Relaxed structures: Fm-3m Pt(111) on P21 Te2O5(001)

4 cells of Pt(111) on 1 of Te2O5(001), with [1-21] along [010]; the film is strained by −2.9% and −3.5% in the plane and +4.4% along its normal. The learned potential PET-MAD placed the film on the substrate, for up to three pairs of terminations. DFT then relaxed up to 6 Å on each side of the interface, with the rest of the substrate held and the rest of the film rigid, and the same atoms of each slab alone.

The strained slab of Fm-3m Pt(111) alone (Pt24), relaxed in r2SCAN+rVV10:
24
Lattice="4.6808 0 0 0 5.3706 0 0 0 25.6" pbc="T T F"
Pt 1.853 1.148 6.877
Pt 4.193 2.491 6.877
Pt 1.853 3.834 6.877
Pt 4.193 5.176 6.877
Pt 3.854 1.153 9.264
Pt 1.514 2.495 9.264
Pt 3.854 3.838 9.264
Pt 1.514 5.181 9.264
Pt 1.395 1.155 11.63
Pt 3.736 2.498 11.631
Pt 1.395 3.84 11.63
Pt 3.736 5.183 11.631
Pt 3.547 1.156 14.015
Pt 1.207 2.498 14.015
Pt 3.547 3.841 14.015
Pt 1.207 5.184 14.015
Pt 0.428 1.151 16.372
Pt 2.768 2.494 16.372
Pt 0.428 3.836 16.372
Pt 2.768 5.179 16.372
Pt 1.987 1.152 18.774
Pt 4.327 2.495 18.774
Pt 1.987 3.838 18.774
Pt 4.327 5.18 18.774
